Relaxed structures from a DFT study of interstitial H in amorphous In-Ga oxide (In:Ga = 1:2)

They can include metastable forms and reference structures, such as a clean host or a free molecule. Learned potentials proposed many of the starting structures, and made any amorphous part.

A periodic cell (Ga48HIn24O108, charge +1), relaxed in HSE06:
181
Lattice="13.0232 0 0 0 13.0232 0 0 0 13.0232" pbc="T T T"
In 12.752 0.359 0.029
O 10.775 7.235 0.028
O 2.282 10.46 0.038
O 0.46 7.161 0.161
Ga 11.312 10.605 0.445
O 9.293 3.48 0.522
Ga 9.223 8.211 0.526
O 9.574 10.042 0.53
O 2.917 1.098 0.612
O 0.466 2.224 0.596
In 10.165 5.382 0.723
O 8.35 6.465 0.747
Ga 2.726 12.237 0.679
O 12.01 4.4 0.779
Ga 7.458 3.473 0.932
In 2.226 8.425 1.047
O 8.975 12.511 1.025
O 11.069 1.365 1.206
In 3.546 4.777 1.158
Ga 0.508 5.642 1.221
O 6.753 1.796 1.277
O 6.87 9.553 1.515
In 5.103 10.663 1.591
O 0.973 12.639 1.55
In 5.859 7.591 1.678
Ga 8.162 10.923 1.722
Ga 12.013 2.881 1.966
O 5.216 5.608 2.002
O 2.19 6.202 2.042
O 6.578 12.204 1.986
Ga 1.74 1.638 2.055
O 4.175 8.77 2.064
O 11.639 11.013 2.179
O 3.51 11.713 2.25
O 9.419 8.345 2.462
O 2.724 3.436 2.604
O 7.705 4.114 2.69
In 10.125 13.003 2.673
O 1.68 9.313 2.797
Ga 6.812 0.823 2.923
O 12.877 5.287 2.988
O 10.008 5.676 3.017
In 0.61 11.111 3.009
O 0.252 2.191 3.101
O 2.794 0.995 3.448
Ga 6.237 5.058 3.445
O 6.922 6.947 3.366
O 10.787 2.976 3.456
Ga 8.745 7.037 3.491
In 10.655 9.613 3.549
O 8.965 11.082 3.47
O 8.499 0.984 3.681
Ga 9.296 3.981 3.679
Ga 3.937 2.365 3.759
In 1.724 5.057 3.87
O 5.356 0.978 4.029
O 5.177 3.673 4.047
Ga 11.607 6.166 3.967
O 11.891 7.939 3.98
Ga 3.301 9.144 3.959
Ga 3.44 12.346 4.018
O 11.286 0.045 4.406
O 4.41 10.65 4.35
O 1.736 11.818 4.527
O 12.399 10.338 4.604
In 12.274 1.985 4.887
O 4.401 7.874 4.912
Ga 0.216 8.593 5.191
O 3.094 5.28 5.313
O 8.687 7.216 5.314
O 8.814 4.362 5.372
O 6.295 5.389 5.41
O 0.834 6.642 5.401
O 2.024 8.953 5.358
O 0.552 3.884 5.519
In 6.405 7.538 5.492
In 8.202 11.004 5.61
In 9.105 1.211 5.683
O 3.534 2.544 5.653
Ga 4.619 4.433 5.739
O 11.193 5.656 5.738
O 10.082 9.923 5.65
Ga 11.361 11.614 5.655
O 6.69 9.609 5.898
Ga 5.058 10.983 6.043
O 3.783 12.562 6.048
O 0.767 1.337 6.185
In 5.377 1.28 6.197
O 7.389 2.128 6.232
O 6.451 12.277 6.216
In 2.908 7.195 6.259
O 10.831 2.091 6.427
Ga 1.847 2.787 6.362
Ga 12.91 5.403 6.394
In 1.673 12.537 6.436
Ga 7.273 3.972 6.491
Ga 9.42 5.954 6.494
O 9.653 12.366 6.483
O 12.77 11.692 6.824
O 12.391 8.464 6.944
Ga 10.598 8.893 7.108
O 5.458 3.582 7.158
O 4.174 5.997 7.543
O 6.563 7.559 7.649
O 4.875 10.073 7.732
O 8.394 4.869 7.762
O 9.75 7.409 7.817
O 7.843 10.939 7.897
O 2.295 8.315 8.038
Ga 6.701 9.402 7.968
O 2.14 3.311 8.066
O 0.212 5.693 8.146
O 5.503 0.827 8.191
Ga 11.266 1.754 8.172
O 10.538 10.295 8.321
Ga 6.643 12.368 8.286
H 9.301 2.95 8.407
In 0.39 7.757 8.591
Ga 9.476 11.902 8.586
Ga 12.682 11.993 8.601
O 1.287 12.888 8.631
In 3.94 4.182 8.745
O 11.187 0.029 8.793
O 12.341 3.084 8.845
Ga 5.41 6.657 8.761
Ga 3.575 9.307 8.855
O 8.18 0.237 8.957
O 9.749 2.462 9.112
Ga 0.912 4.221 9.192
Ga 8.394 4.724 9.631
O 7.414 9.162 9.69
O 12.829 10.539 9.724
In 8.997 7.784 9.819
O 4.578 7.996 9.752
O 2.391 5.101 9.936
O 5.366 5.237 9.929
O 5.64 11.954 9.886
Ga 5.064 0.871 9.95
O 7.386 3.274 10.079
Ga 11.068 10.118 10.128
Ga 1.695 0.577 10.245
Ga 8.051 1.554 10.249
O 4.517 2.71 10.199
Ga 11.321 3.809 10.247
O 3.01 10.411 10.227
O 10.017 5 10.407
O 7.712 6.276 10.363
O 10.877 8.345 10.486
O 9.706 11.289 10.479
O 0.506 7.775 10.624
O 3.467 0.321 10.756
O 12.927 4.682 10.843
O 1.448 2.32 10.924
Ga 5.783 3.843 11.141
Ga 4.437 11.282 11.109
O 6.402 1.209 11.257
In 1.154 10.462 11.342
Ga 7.202 9.825 11.412
In 1.694 6.219 11.466
O 0.9 12.568 11.54
O 11.564 2.551 11.647
Ga 4.626 8.053 11.586
O 9.087 1.017 11.722
O 5.363 9.73 11.784
In 3.279 2.231 11.958
Ga 12.129 7.871 11.95
O 8.189 8.336 11.978
Ga 9.346 12.176 12.12
Ga 0.316 3.375 12.157
Ga 7.348 6.349 12.19
O 7.579 11.465 12.164
O 3.04 7.576 12.333
O 12.428 9.667 12.384
O 6.959 4.47 12.488
O 11.216 12.155 12.492
O 4.422 3.766 12.609
Ga 10.162 2.083 12.745
O 5.746 7.093 12.656
O 4.62 12.008 12.847
In 6.497 0.089 12.992
O 1.604 4.635 12.966

A periodic cell (Ga48HIn24O108, charge -1), relaxed in r2SCAN:
181
Lattice="13.0232 0 0 0 13.0232 0 0 0 13.0232" pbc="T T T"
O 1.57 4.573 0.015
In 10.102 5.267 0.014
O 0.302 7.02 0.118
Ga 11.293 10.592 0.407
Ga 9.161 8.216 0.513
O 9.288 3.39 0.584
O 9.557 10.053 0.57
O 3.001 1.394 0.713
O 0.44 2.225 0.675
O 11.923 4.359 0.728
O 8.403 6.424 0.69
Ga 2.939 12.579 0.734
Ga 7.464 3.5 0.994
In 2.13 8.235 1.14
O 8.934 12.571 1.059
In 3.477 4.855 1.188
O 11.074 1.336 1.34
O 6.761 1.811 1.344
Ga 0.366 5.573 1.258
In 5.119 10.652 1.391
O 1.041 12.716 1.498
O 6.891 9.504 1.596
In 5.832 7.601 1.724
Ga 8.145 10.925 1.73
O 4.125 8.776 2.029
Ga 1.659 1.732 2.116
Ga 11.909 2.93 2.056
O 5.115 5.639 2.119
O 2.042 6.226 2.101
O 11.815 10.808 2.1
O 6.608 12.133 2.085
O 3.546 11.718 2.22
O 9.417 8.325 2.455
O 2.682 3.504 2.696
O 7.658 4.125 2.747
In 10.043 0.048 2.754
O 1.69 9.319 2.835
Ga 6.744 0.745 2.973
O 12.788 5.163 3.022
In 0.688 11.162 2.973
O 9.964 5.653 3.15
O 0.192 2.274 3.18
O 6.916 6.909 3.385
O 9.064 11.097 3.438
O 2.71 1.001 3.466
O 10.694 2.926 3.545
Ga 6.191 5.042 3.504
Ga 8.744 7.017 3.492
In 10.712 9.584 3.502
Ga 9.244 4.007 3.745
O 8.407 0.991 3.784
Ga 3.886 2.345 3.79
Ga 3.312 9.152 3.948
O 5.221 0.891 3.999
In 1.658 5.041 3.96
Ga 11.553 6.131 3.999
O 11.932 7.897 3.954
Ga 3.54 12.368 3.987
O 5.192 3.589 4.084
O 4.421 10.627 4.333
O 11.33 0.01 4.403
O 1.831 11.783 4.521
O 12.44 10.343 4.591
O 4.398 7.842 4.887
In 12.206 1.98 4.968
Ga 0.233 8.605 5.161
O 8.65 7.191 5.332
O 3.086 5.225 5.408
O 0.834 6.617 5.403
O 2.037 8.947 5.377
O 8.76 4.291 5.475
O 6.245 5.343 5.468
In 6.4 7.497 5.503
In 8.216 11.021 5.532
O 0.499 3.888 5.614
O 10.095 9.912 5.625
O 3.538 2.501 5.721
Ga 11.381 11.588 5.654
In 8.974 1.209 5.801
Ga 4.598 4.304 5.771
O 11.172 5.657 5.801
O 6.511 12.25 5.821
O 6.742 9.567 5.896
Ga 5.144 10.954 5.985
O 3.831 12.544 6.071
O 0.781 1.316 6.152
In 5.386 1.065 6.256
In 2.909 7.203 6.287
O 7.251 2.109 6.379
Ga 1.823 2.779 6.411
In 1.692 12.51 6.423
O 10.729 2.07 6.495
Ga 12.887 5.445 6.473
Ga 9.386 5.939 6.53
O 9.659 12.347 6.507
Ga 7.234 3.973 6.639
O 12.77 11.693 6.842
O 12.372 8.444 6.895
Ga 10.576 8.869 7.094
O 5.403 3.642 7.317
O 4.124 6.124 7.669
O 6.561 7.546 7.664
O 4.88 10.069 7.676
O 9.703 7.406 7.804
O 8.387 4.913 7.855
Ga 6.688 9.406 7.917
O 7.755 11 7.912
O 2.091 3.323 8.114
O 2.294 8.338 8.06
O 0.199 5.752 8.223
O 5.45 0.469 8.321
Ga 11.048 1.781 8.273
O 10.485 10.234 8.341
In 0.348 7.906 8.624
Ga 9.52 11.87 8.559
Ga 12.721 12.021 8.635
O 1.339 12.913 8.583
O 11.168 0.005 8.806
In 3.863 4.32 8.778
Ga 5.409 6.756 8.848
Ga 6.678 12.2 8.849
O 12.281 3.043 8.876
Ga 3.584 9.36 8.851
O 8.242 0.202 9.052
Ga 0.793 4.199 9.233
O 9.759 2.539 9.429
O 12.895 10.417 9.568
Ga 8.498 4.618 9.698
O 7.306 9.141 9.671
In 8.941 7.877 9.812
O 4.589 8.103 9.861
Ga 5.012 1.105 9.961
O 5.29 5.376 10.05
O 7.298 3.306 10.109
O 2.299 4.985 10.051
O 2.958 10.472 10.129
Ga 1.696 0.563 10.237
Ga 8.17 1.643 10.232
O 4.482 2.842 10.231
Ga 11.142 10.061 10.178
O 5.787 11.357 10.221
O 10.947 8.207 10.259
Ga 11.207 3.528 10.362
O 7.818 6.229 10.369
O 9.74 11.228 10.491
O 3.495 0.364 10.749
O 0.562 7.794 10.654
O 12.794 4.594 10.906
O 9.97 4.786 10.9
O 1.382 2.279 10.978
O 6.458 1.075 11.086
Ga 5.784 3.991 11.196
Ga 6.915 9.964 11.31
In 1.16 10.454 11.334
Ga 4.202 11.375 11.343
O 0.566 12.566 11.253
In 1.613 6.173 11.521
Ga 4.553 8.017 11.706
O 8.956 0.956 11.838
O 11.568 2.324 11.79
Ga 12.089 7.846 11.851
In 3.194 2.438 11.967
O 8.076 8.406 11.96
O 12.109 9.74 12.035
O 5.16 9.723 12.146
Ga 9.339 12.086 12.118
Ga 7.353 6.447 12.166
Ga 0.227 3.361 12.251
O 7.605 11.387 12.285
O 7.004 4.497 12.533
O 3.091 7.273 12.499
O 2.681 11.266 12.524
O 4.428 3.9 12.627
O 11.156 12.215 12.597
O 5.733 7.045 12.708
Ga 10.106 1.916 12.884
O 10.695 7.269 12.9
H 1.339 9.35 12.926
O 4.872 12.291 12.938
In 6.73 0.188 12.986
In 12.771 0.388 12.981

A periodic cell (Ga48HIn24O108, charge -1), relaxed in HSE06:
181
Lattice="13.0232 0 0 0 13.0232 0 0 0 13.0232" pbc="T T T"
O 1.558 4.574 0.021
O 0.315 7.025 0.117
Ga 11.298 10.569 0.412
Ga 9.181 8.2 0.505
O 9.287 3.397 0.553
O 9.562 10.037 0.571
O 2.981 1.378 0.709
O 0.433 2.213 0.68
O 8.437 6.408 0.667
O 11.918 4.361 0.75
Ga 2.914 12.566 0.759
Ga 7.476 3.498 0.988
In 2.139 8.227 1.122
O 8.952 12.546 1.072
In 3.476 4.844 1.191
O 6.786 1.799 1.329
Ga 0.365 5.576 1.254
O 11.056 1.339 1.35
In 5.13 10.666 1.397
O 1.034 12.682 1.511
O 6.88 9.515 1.604
In 5.822 7.61 1.723
Ga 8.154 10.913 1.738
O 4.133 8.784 2.019
Ga 1.666 1.763 2.124
Ga 11.895 2.926 2.056
O 5.105 5.649 2.11
O 2.05 6.219 2.091
O 11.837 10.729 2.1
O 6.621 12.139 2.08
O 3.574 11.731 2.23
O 9.419 8.32 2.457
O 2.674 3.503 2.695
O 7.655 4.123 2.743
In 10.021 0.054 2.765
O 1.714 9.332 2.795
Ga 6.747 0.748 2.963
O 12.797 5.2 3.027
In 0.677 11.135 2.986
O 0.18 2.276 3.175
O 9.952 5.661 3.178
O 6.91 6.916 3.371
O 9.064 11.085 3.45
O 2.723 1.005 3.456
O 10.689 2.94 3.548
Ga 6.185 5.05 3.489
Ga 8.733 7.024 3.497
In 10.707 9.576 3.511
O 8.403 0.988 3.794
Ga 3.891 2.345 3.802
Ga 9.237 4.016 3.755
Ga 3.308 9.149 3.932
O 5.241 0.915 4.006
In 1.656 5.057 3.954
Ga 11.546 6.132 4.009
O 11.912 7.897 3.99
Ga 3.515 12.362 3.996
O 5.175 3.609 4.071
O 4.393 10.627 4.35
O 11.326 0.002 4.388
O 1.806 11.799 4.52
O 12.429 10.335 4.602
O 4.401 7.859 4.894
In 12.201 1.963 4.956
Ga 0.213 8.595 5.187
O 8.627 7.185 5.335
O 2.021 8.921 5.34
O 3.093 5.247 5.378
O 6.239 5.353 5.45
O 0.826 6.612 5.426
O 8.748 4.292 5.482
In 6.395 7.499 5.503
In 8.216 11.011 5.542
O 0.508 3.888 5.601
O 10.096 9.915 5.639
Ga 11.371 11.589 5.65
O 3.539 2.515 5.721
In 8.957 1.211 5.807
Ga 4.594 4.316 5.759
O 11.163 5.655 5.808
O 6.505 12.231 5.817
O 6.742 9.565 5.902
Ga 5.144 10.942 5.984
O 0.783 1.328 6.138
O 3.817 12.554 6.06
In 5.397 1.036 6.243
In 2.91 7.208 6.268
O 7.239 2.111 6.378
Ga 1.824 2.787 6.407
In 1.68 12.529 6.417
O 10.724 2.052 6.48
Ga 12.878 5.423 6.463
Ga 9.376 5.948 6.536
O 9.64 12.352 6.491
Ga 7.224 3.981 6.639
O 12.766 11.715 6.83
O 12.374 8.45 6.927
Ga 10.58 8.882 7.117
O 5.401 3.683 7.31
O 4.082 6.125 7.673
O 6.523 7.556 7.662
O 4.877 10.077 7.68
O 9.69 7.424 7.807
O 8.387 4.911 7.858
Ga 6.681 9.409 7.926
O 7.75 11 7.92
O 2.298 8.358 8.037
O 2.092 3.33 8.11
O 0.187 5.725 8.21
O 5.461 0.469 8.316
Ga 11.042 1.79 8.261
O 10.499 10.26 8.343
In 0.386 7.842 8.603
Ga 9.523 11.88 8.567
Ga 12.713 12.031 8.621
O 1.327 12.926 8.585
O 11.164 0.016 8.782
In 3.857 4.32 8.782
Ga 5.369 6.76 8.834
O 12.281 3.033 8.873
Ga 3.579 9.371 8.855
Ga 6.683 12.2 8.86
O 8.243 0.202 9.057
Ga 0.794 4.194 9.234
O 9.763 2.534 9.43
O 12.893 10.465 9.596
Ga 8.505 4.614 9.701
O 7.311 9.142 9.675
In 8.933 7.877 9.823
O 4.571 8.103 9.861
Ga 5.022 1.109 9.952
O 2.291 5.006 10.035
O 5.296 5.376 10.033
O 7.314 3.305 10.137
O 2.96 10.481 10.135
Ga 1.696 0.573 10.237
Ga 8.178 1.639 10.241
O 4.497 2.846 10.228
Ga 11.15 10.075 10.18
O 5.79 11.361 10.227
O 10.912 8.24 10.281
Ga 11.218 3.513 10.363
O 7.845 6.223 10.39
O 9.765 11.251 10.498
O 0.524 7.725 10.623
O 3.499 0.387 10.742
O 12.803 4.568 10.905
O 9.987 4.776 10.889
O 1.41 2.289 10.984
O 6.464 1.064 11.082
Ga 5.779 4.002 11.195
Ga 6.924 9.959 11.321
In 1.165 10.498 11.336
O 0.587 12.595 11.288
Ga 4.215 11.364 11.356
In 1.615 6.162 11.528
Ga 4.556 8.014 11.706
O 8.967 0.95 11.845
O 11.574 2.325 11.797
Ga 12.095 7.853 11.842
In 3.221 2.397 11.968
O 8.077 8.404 11.967
O 12.136 9.737 12.043
O 5.165 9.717 12.136
Ga 9.355 12.086 12.131
Ga 0.25 3.341 12.246
Ga 7.356 6.442 12.175
O 7.619 11.39 12.28
O 6.974 4.502 12.548
O 3.098 7.259 12.489
O 2.69 11.278 12.526
O 4.401 3.893 12.621
O 11.17 12.203 12.629
O 5.746 7.062 12.712
Ga 10.114 1.918 12.882
O 10.715 7.258 12.893
H 1.391 9.314 12.85
O 4.884 12.28 12.942
In 6.731 0.176 12.977
In 12.775 0.373 13.016
In 10.122 5.26 13.008

A periodic cell (Ga48HIn24O108, charge -1), relaxed in r2SCAN:
181
Lattice="13.0232 0 0 0 13.0232 0 0 0 13.0232" pbc="T T T"
O 10.776 7.219 0.034
O 2.245 10.514 0.005
O 1.386 5.034 0.095
O 0.841 2.268 0.345
Ga 11.337 10.631 0.393
O 3.102 1.115 0.633
O 9.232 3.357 0.567
O 0.395 7.721 0.559
Ga 9.244 8.157 0.551
O 9.598 10.031 0.554
Ga 2.752 12.287 0.631
O 8.385 6.368 0.662
O 11.817 4.293 0.77
Ga 7.424 3.461 0.993
O 8.985 12.538 1.035
In 2.285 8.616 1.065
In 3.46 4.923 1.163
O 11.134 1.368 1.331
O 6.687 1.791 1.324
Ga 0.553 6.136 1.437
O 6.899 9.53 1.504
O 0.97 12.772 1.46
In 5.122 10.674 1.568
In 5.882 7.592 1.671
Ga 8.188 10.905 1.693
Ga 1.711 1.657 1.989
O 5.206 5.615 2.011
O 6.599 12.176 1.998
Ga 11.797 2.994 2.12
O 4.215 8.801 2.06
O 11.712 10.955 2.124
O 3.506 11.745 2.223
O 2.243 6.35 2.26
O 9.377 8.34 2.471
O 2.707 3.505 2.604
O 7.661 4.109 2.743
In 10.143 12.985 2.694
Ga 6.768 0.787 2.94
O 1.742 9.439 2.86
O 0.212 2.323 3.026
O 12.816 5.321 2.951
In 0.63 11.227 2.978
O 9.977 5.691 3.184
O 2.713 1.048 3.444
O 6.918 6.941 3.379
O 9.018 11.076 3.439
Ga 6.199 5.065 3.475
Ga 8.745 7.038 3.541
In 10.698 9.588 3.501
O 10.692 2.979 3.611
O 8.458 0.95 3.684
Ga 3.89 2.399 3.723
Ga 9.232 4.061 3.751
In 1.665 5.028 3.929
O 5.256 0.885 4.003
Ga 11.574 6.159 4.049
O 11.921 7.928 3.984
Ga 3.287 9.209 4.012
Ga 3.521 12.424 3.975
O 5.198 3.623 4.067
O 11.431 0.03 4.319
O 4.455 10.689 4.337
O 1.821 11.824 4.499
O 12.42 10.36 4.565
In 12.278 1.981 4.904
O 4.379 7.903 4.934
Ga 0.217 8.629 5.199
O 3.09 5.252 5.355
O 6.255 5.388 5.441
O 0.823 6.63 5.422
O 8.64 7.231 5.367
O 2.016 8.988 5.409
O 8.775 4.363 5.474
In 6.387 7.54 5.502
O 0.507 3.911 5.569
O 10.096 9.891 5.628
In 8.228 10.99 5.589
Ga 11.341 11.624 5.594
In 9.017 1.242 5.688
O 3.537 2.546 5.651
Ga 4.612 4.39 5.767
O 11.201 5.672 5.836
O 6.692 9.621 5.898
Ga 5.081 11 6.045
O 0.811 1.329 6.12
O 3.816 12.579 6.068
In 5.32 1.258 6.217
O 7.292 2.151 6.216
O 6.482 12.296 6.231
In 2.875 7.187 6.281
O 9.656 12.372 6.349
O 10.77 2.053 6.423
Ga 1.837 2.804 6.359
In 1.682 12.502 6.405
Ga 9.407 5.964 6.547
Ga 7.266 3.983 6.614
Ga 12.921 5.453 6.551
O 12.728 11.73 6.761
O 12.396 8.504 6.934
Ga 10.602 8.902 7.12
O 5.439 3.616 7.243
O 4.138 6.019 7.61
O 6.556 7.561 7.661
O 4.888 10.082 7.729
O 9.734 7.423 7.818
O 8.405 4.919 7.858
O 7.88 10.923 7.908
O 2.169 3.303 8.05
O 2.289 8.329 8.026
Ga 6.706 9.409 7.976
O 5.522 0.825 8.225
Ga 11.021 1.739 8.201
O 0.223 5.768 8.289
Ga 6.684 12.376 8.298
O 10.53 10.255 8.377
Ga 12.635 11.986 8.539
O 1.335 12.737 8.524
In 0.347 7.845 8.661
Ga 9.482 11.811 8.703
O 12.326 2.884 8.832
In 3.909 4.222 8.804
Ga 5.417 6.662 8.786
Ga 3.573 9.305 8.836
O 11.107 12.997 8.795
O 8.244 0.232 8.947
O 9.77 2.52 9.386
Ga 0.971 3.713 9.461
O 12.854 10.518 9.602
Ga 8.573 4.533 9.687
O 7.366 9.121 9.708
In 9.021 7.814 9.822
O 4.547 7.989 9.768
O 5.78 11.913 9.915
Ga 5.118 0.902 9.993
O 5.355 5.292 10.016
Ga 1.829 0.397 10.117
O 7.325 3.265 10.079
O 2.335 4.889 10.123
Ga 8.163 1.603 10.22
O 4.484 2.703 10.242
Ga 11.169 10.03 10.239
O 3.068 10.45 10.181
O 11.04 8.182 10.291
Ga 11.271 3.352 10.361
O 7.918 6.158 10.402
O 1.54 2.159 10.558
O 0.898 8.195 10.646
O 9.711 11.15 10.556
O 3.563 0.192 10.742
O 12.844 4.303 10.883
O 10.042 4.659 10.907
Ga 4.471 11.322 11.078
Ga 5.742 3.822 11.167
In 1.189 10.339 11.233
O 6.434 1.237 11.271
In 1.661 6.324 11.374
Ga 7.183 9.799 11.436
O 0.948 12.496 11.447
H 12.639 6.31 11.521
Ga 4.599 8.037 11.601
O 8.997 0.925 11.779
O 11.573 2.2 11.843
O 5.339 9.714 11.807
In 3.089 2.292 11.956
Ga 12.193 7.788 11.964
O 8.245 8.344 11.961
O 12.184 9.715 12.083
Ga 9.338 12.108 12.141
Ga 7.324 6.293 12.154
O 7.571 11.41 12.245
O 3.078 7.478 12.444
O 6.88 4.423 12.535
O 11.21 12.229 12.525
Ga 0.096 3.708 12.566
O 4.221 3.883 12.574
O 5.775 7.1 12.637
In 12.781 0.52 12.818
O 4.658 11.987 12.85
Ga 10.076 1.889 12.894
In 6.512 0.109 12.989
In 10.088 5.239 12.985

A periodic cell (Ga48HIn24O108, charge -1), relaxed in HSE06:
181
Lattice="13.0232 0 0 0 13.0232 0 0 0 13.0232" pbc="T T T"
O 10.81 7.201 0.03
O 1.39 5.048 0.111
O 0.776 2.259 0.394
Ga 11.346 10.606 0.395
O 9.22 3.358 0.534
O 0.438 7.728 0.545
Ga 9.275 8.134 0.543
O 9.607 10.009 0.546
O 3.055 1.113 0.609
O 8.427 6.348 0.639
Ga 2.745 12.288 0.64
O 11.8 4.261 0.78
Ga 7.428 3.463 0.986
In 2.299 8.667 1.031
O 8.994 12.499 1.052
In 3.467 4.887 1.195
O 11.091 1.353 1.348
O 6.7 1.785 1.308
Ga 0.597 6.168 1.456
O 6.891 9.537 1.513
O 0.962 12.756 1.47
In 5.135 10.691 1.56
In 5.863 7.6 1.673
Ga 8.201 10.878 1.703
Ga 1.688 1.638 1.999
O 5.204 5.624 2.008
O 4.22 8.822 2.033
O 6.605 12.184 1.987
Ga 11.785 2.955 2.116
O 11.746 10.862 2.121
O 3.528 11.755 2.218
O 2.274 6.323 2.281
O 9.389 8.333 2.469
O 2.694 3.495 2.623
O 7.66 4.11 2.739
In 10.105 12.994 2.715
O 1.768 9.463 2.831
Ga 6.76 0.791 2.927
O 0.195 2.309 3.043
O 12.831 5.362 2.951
In 0.617 11.213 2.992
O 9.969 5.698 3.206
O 2.725 1.039 3.429
O 6.915 6.952 3.364
O 9.024 11.059 3.444
Ga 6.199 5.07 3.467
Ga 8.738 7.045 3.541
In 10.7 9.577 3.512
O 10.685 2.984 3.614
O 8.442 0.953 3.69
Ga 3.883 2.396 3.735
Ga 9.228 4.067 3.756
In 1.661 5.027 3.938
O 5.266 0.903 4.005
O 11.91 7.927 4.016
Ga 3.283 9.21 4.002
Ga 3.5 12.411 3.977
O 5.179 3.637 4.053
Ga 11.571 6.159 4.05
O 11.442 0.019 4.29
O 4.436 10.689 4.349
O 1.8 11.835 4.501
O 12.412 10.354 4.58
In 12.267 1.966 4.905
O 4.381 7.913 4.929
Ga 0.203 8.623 5.222
O 3.087 5.252 5.354
O 6.245 5.4 5.421
O 0.823 6.628 5.447
O 8.62 7.222 5.365
O 2.005 8.965 5.377
O 8.762 4.363 5.476
In 6.384 7.545 5.497
O 0.513 3.915 5.571
O 10.096 9.884 5.641
In 8.234 10.975 5.598
Ga 11.334 11.632 5.583
In 8.995 1.25 5.69
O 3.539 2.545 5.659
Ga 4.613 4.392 5.753
O 11.196 5.669 5.835
O 6.698 9.623 5.897
Ga 5.077 11.001 6.047
O 0.815 1.347 6.109
O 3.801 12.58 6.059
In 5.317 1.242 6.206
O 7.279 2.155 6.219
O 6.472 12.287 6.24
In 2.88 7.189 6.261
O 9.639 12.38 6.279
O 10.76 2.033 6.419
Ga 1.838 2.817 6.369
In 1.669 12.524 6.4
Ga 12.913 5.445 6.549
Ga 9.401 5.965 6.547
Ga 7.258 3.988 6.619
O 12.717 11.76 6.752
O 12.404 8.512 6.963
Ga 10.609 8.906 7.136
O 5.437 3.656 7.242
O 4.107 6.031 7.619
O 6.534 7.572 7.654
O 4.896 10.086 7.727
O 9.73 7.428 7.815
O 8.412 4.909 7.861
O 7.881 10.931 7.911
O 2.309 8.348 7.998
Ga 6.71 9.413 7.978
O 2.163 3.313 8.061
O 5.528 0.842 8.211
Ga 11.007 1.746 8.204
O 0.204 5.762 8.285
Ga 6.684 12.386 8.288
O 10.523 10.257 8.389
Ga 12.624 12.001 8.53
O 1.321 12.758 8.52
In 0.398 7.812 8.641
In 3.895 4.239 8.808
Ga 5.394 6.671 8.771
Ga 3.581 9.314 8.834
Ga 9.471 11.8 8.75
O 11.088 12.997 8.77
O 12.322 2.868 8.853
O 8.241 0.225 8.96
O 9.763 2.514 9.396
Ga 0.969 3.714 9.484
O 12.844 10.551 9.607
Ga 8.59 4.518 9.691
O 7.395 9.123 9.704
In 9.023 7.798 9.819
O 4.551 7.999 9.767
O 5.756 11.929 9.887
Ga 5.12 0.905 9.977
O 5.353 5.3 10
Ga 1.823 0.409 10.115
O 7.34 3.264 10.11
O 2.317 4.922 10.117
Ga 8.157 1.591 10.238
O 4.5 2.718 10.24
Ga 11.18 10.024 10.239
O 3.073 10.46 10.175
O 11.015 8.187 10.314
Ga 11.277 3.322 10.383
O 7.946 6.144 10.415
O 1.562 2.17 10.575
O 0.904 8.204 10.616
O 9.735 11.153 10.574
O 3.561 0.213 10.73
O 12.841 4.272 10.914
O 10.059 4.644 10.906
Ga 4.479 11.328 11.073
Ga 5.747 3.843 11.156
In 1.189 10.355 11.209
O 6.431 1.215 11.261
In 1.674 6.344 11.393
Ga 7.201 9.785 11.441
O 0.937 12.508 11.436
H 12.679 6.311 11.502
Ga 4.617 8.046 11.597
O 8.979 0.906 11.802
O 11.553 2.151 11.841
O 5.355 9.722 11.782
In 3.128 2.275 11.939
Ga 12.204 7.792 11.95
O 8.25 8.33 11.968
O 12.201 9.712 12.076
Ga 7.336 6.296 12.16
O 7.58 11.404 12.232
Ga 9.349 12.095 12.163
O 3.083 7.517 12.425
O 6.853 4.437 12.548
Ga 0.115 3.725 12.603
O 4.198 3.884 12.58
O 5.794 7.121 12.641
O 11.216 12.215 12.56
In 12.778 0.512 12.816
O 4.67 11.991 12.842
Ga 10.067 1.88 12.898
In 6.529 0.098 12.976
In 10.11 5.225 12.966
O 2.249 10.538 12.997
